Relaxed point defects in NbTa3Ni2 (Cmmm)

Each is one defect in a periodic cell, named by the atoms that it adds and removes. Nearby atoms may have rearranged, and its site needn't be the most stable one. Unless it was free, the lattice is the bulk crystal's, which may come from another functional.

One Ta vacancy (Nb8Ni16Ta23), relaxed in r2SCAN:
47
Lattice="-9.69 0 0 4.845 8.7174 0 -4.845 0 -8.8011" pbc="T T T"
Nb -12.141 2.966 -8.787
Nb -7.258 2.98 -8.794
Nb -2.428 5.731 -8.799
Nb -7.287 5.754 -8.752
Nb -9.674 7.291 -8.739
Ta -4.834 4.348 -7.38
Ta -9.684 4.363 -7.364
Ta -7.167 0.011 -7.287
Ta -7.405 8.634 -7.261
Ni -10.918 2.139 -6.613
Ni -8.481 2.156 -6.601
Ni -6.035 6.549 -6.597
Ni -1.169 6.537 -6.556
Ni -3.614 6.558 -6.598
Ni -3.668 2.14 -6.548
Ni -6.041 2.181 -6.546
Ta -9.697 0.001 -5.788
Ni -4.893 0.043 -5.784
Ta -2.431 4.346 -5.802
Ta -7.271 4.392 -5.814
Ta 0.014 5.758 -4.462
Ta -7.308 1.411 -4.381
Ta -2.398 1.381 -4.387
Ta -9.697 2.983 -4.41
Ta -4.843 2.985 -4.391
Ta -4.827 5.756 -4.387
Ta -7.243 7.3 -4.427
Ta -2.451 7.335 -4.378
Ta 0 8.712 -3.187
Ta -7.274 4.367 -3.038
Ta -2.429 4.361 -3.027
Ta -4.844 8.71 -3
Ni -3.643 2.15 -2.215
Ni -8.484 2.181 -2.195
Ni -6.06 2.157 -2.212
Ni -1.216 2.18 -2.199
Ni -6.057 6.542 -2.193
Ni -3.632 6.534 -2.187
Ni -1.208 6.551 -2.22
Ni 1.204 6.562 -2.226
Ta -4.845 4.332 -1.411
Ta 0.003 4.381 -1.431
Ta -2.416 8.708 -1.374
Ta 2.407 8.708 -1.402
Nb -4.847 1.354 -0.001
Nb -0.009 1.354 0
Nb 0.019 7.362 -0.015

One Nb vacancy (Nb7Ni16Ta24), relaxed in r2SCAN:
47
Lattice="-9.69 0 0 4.845 8.7174 0 -4.845 0 -8.8011" pbc="T T T"
Nb -7.274 5.681 -8.783
Nb -2.403 5.717 -8.792
Nb -4.845 7.334 -8.792
Nb -9.687 7.5 -8.793
Nb -7.11 2.858 -8.684
Ta -7.283 0.032 -7.357
Ta -9.706 4.377 -7.394
Ta -7.25 8.703 -7.397
Ta -4.848 4.311 -7.34
Ni -10.92 2.183 -6.614
Ni -8.505 2.184 -6.597
Ni -3.675 2.151 -6.602
Ni -6.059 6.529 -6.593
Ni -3.629 6.533 -6.601
Ni -8.482 6.551 -6.6
Ni -1.203 6.556 -6.612
Ta -4.86 0.064 -5.797
Ta -7.257 4.319 -5.798
Ta -2.421 4.356 -5.783
Ta -4.861 8.709 -5.795
Ta -7.263 1.421 -4.433
Ta -2.411 1.406 -4.388
Ta -9.702 2.972 -4.379
Ta -4.852 2.956 -4.41
Ta -4.844 5.74 -4.384
Ta -0.008 5.763 -4.414
Ta -7.262 7.338 -4.403
Ta -2.418 7.353 -4.406
Ta -4.838 0.011 -3.023
Ta -2.395 4.346 -2.999
Ta -7.277 4.358 -3.014
Ta -4.847 8.711 -3.025
Ni -8.492 2.142 -2.202
Ni -1.18 2.141 -2.161
Ni -6.051 2.187 -2.185
Ni -3.616 2.199 -2.162
Ni -6.047 6.545 -2.181
Ni -3.629 6.54 -2.186
Ni -1.207 6.533 -2.202
Ni 1.217 6.537 -2.205
Ta -4.842 4.362 -1.406
Ta 0.007 4.365 -1.39
Ta -2.392 8.705 -1.434
Ta 2.409 8.71 -1.402
Nb -4.836 1.373 0
Ni 0.065 1.397 -0.048
Nb -7.35 2.898 -0.013

One Ni vacancy (Nb8Ni15Ta24), relaxed in r2SCAN:
47
Lattice="-9.69 0 0 4.845 8.7174 0 -4.845 0 -8.8011" pbc="T T T"
Nb -2.421 5.712 -8.793
Nb -9.692 7.365 -8.793
Nb -4.829 1.405 -8.734
Nb -12.128 2.954 -8.734
Ta -12.11 0.047 -7.36
Ta -4.847 4.312 -7.36
Ta -9.675 4.379 -7.388
Ta -2.437 8.697 -7.388
Ni -10.865 2.176 -6.593
Ni -8.479 2.179 -6.597
Ni -6.092 2.183 -6.593
Ni -6.056 6.538 -6.611
Ni -3.632 6.525 -6.595
Ni -1.211 6.538 -6.579
Ni -8.48 6.551 -6.595
Ta -4.842 0.056 -5.809
Ta -2.426 4.303 -5.809
Ta -7.284 4.38 -5.783
Ta -4.829 8.697 -5.783
Ta -2.423 1.413 -4.455
Ta -4.845 2.946 -4.455
Ta -7.286 1.384 -4.378
Ta -9.671 2.974 -4.378
Ta -4.847 5.727 -4.408
Ta 0.008 5.756 -4.402
Ta -7.266 7.349 -4.408
Ta -2.431 7.32 -4.402
Ta -9.683 0.001 -3.011
Ta -4.845 0.005 -3.037
Ta -7.274 4.358 -3.011
Ta -2.422 4.354 -3.037
Ni -8.479 2.179 -2.188
Ni -6.059 2.192 -2.204
Ni -3.634 2.179 -2.221
Ni -1.209 2.166 -2.204
Ni -6.056 6.538 -2.206
Ni -3.634 6.536 -2.207
Ni -1.211 6.538 -2.21
Ni 1.212 6.54 -2.207
Ta -7.267 0 -1.401
Ta -2.426 0.003 -1.428
Ta -4.842 4.356 -1.428
Ta -0.001 4.359 -1.401
Nb -4.824 1.368 -0.024
Nb -2.443 2.991 -0.024
Nb -2.43 5.741 -0.001
Nb 0.008 7.335 -0.001
